Relaxed structures from a DFT study of the Σ3 (55-4)/(-1-18)[1-10] asymmetric tilt grain boundary in bcc W

They can include metastable forms and reference structures, such as a clean host or a free molecule. Learned potentials proposed many of the starting structures, and made any amorphous part.

One form of the boundary (W71), relaxed in r2SCAN:
71
Lattice="4.4816 0 0 -2.2408 9.1022 -0.0009 0 1.4719 28.0057" pbc="T T T"
W 1.12 7.171 0.196
W 3.361 3.309 0.584
W -1.12 8.551 0.976
W 1.12 4.689 1.373
W 3.361 0.825 1.756
W -1.12 6.07 2.146
W 1.12 2.208 2.539
W 1.12 7.44 2.925
W 3.361 3.586 3.304
W -1.12 8.827 3.707
W 1.12 4.961 4.1
W 3.361 1.103 4.454
W -1.12 6.349 4.866
W 1.12 2.481 5.286
W 1.12 7.705 5.652
W 3.361 3.924 6.015
W -1.12 9.061 6.447
W 1.12 5.235 6.826
W 3.361 1.607 7.105
W -1.12 6.505 7.678
W 1.12 8.444 8.266
W 1.12 1.687 8.589
W 3.361 3.953 8.86
W 1.12 6.09 9.407
W -1.12 8.329 9.748
W 3.361 1.431 10.105
W 1.12 3.631 10.433
W -1.12 5.818 10.88
W 1.12 8.039 11.313
W 1.12 1.147 11.672
W 3.361 3.353 12.045
W 1.12 5.548 12.449
W -1.12 7.762 12.843
W 3.361 0.874 13.227
W 1.12 3.081 13.585
W -1.12 5.286 14.003
W 1.12 7.49 14.421
W -1.12 9.698 14.779
W 3.361 2.809 15.163
W 1.12 5.023 15.556
W -1.12 7.218 15.961
W 1.12 9.424 16.334
W 1.12 2.532 16.693
W 3.361 4.753 17.126
W 1.12 6.941 17.573
W -1.12 9.14 17.901
W 3.361 2.242 18.257
W 1.12 4.482 18.598
W -1.12 6.619 19.146
W 1.12 8.885 19.417
W 1.12 2.127 19.74
W 3.361 4.066 20.328
W -1.12 8.965 20.901
W 1.12 5.337 21.18
W 3.361 1.51 21.559
W -1.12 6.647 21.991
W 1.12 2.866 22.354
W 1.12 8.09 22.719
W 3.361 4.223 23.14
W -1.12 9.469 23.552
W 1.12 5.611 23.906
W 3.361 1.744 24.299
W -1.12 6.985 24.702
W 1.12 3.132 25.081
W 1.12 8.364 25.467
W 3.361 4.501 25.86
W -1.12 9.746 26.25
W 1.12 5.883 26.633
W 3.361 2.021 27.03
W -1.12 7.263 27.422
W 1.12 3.4 27.81
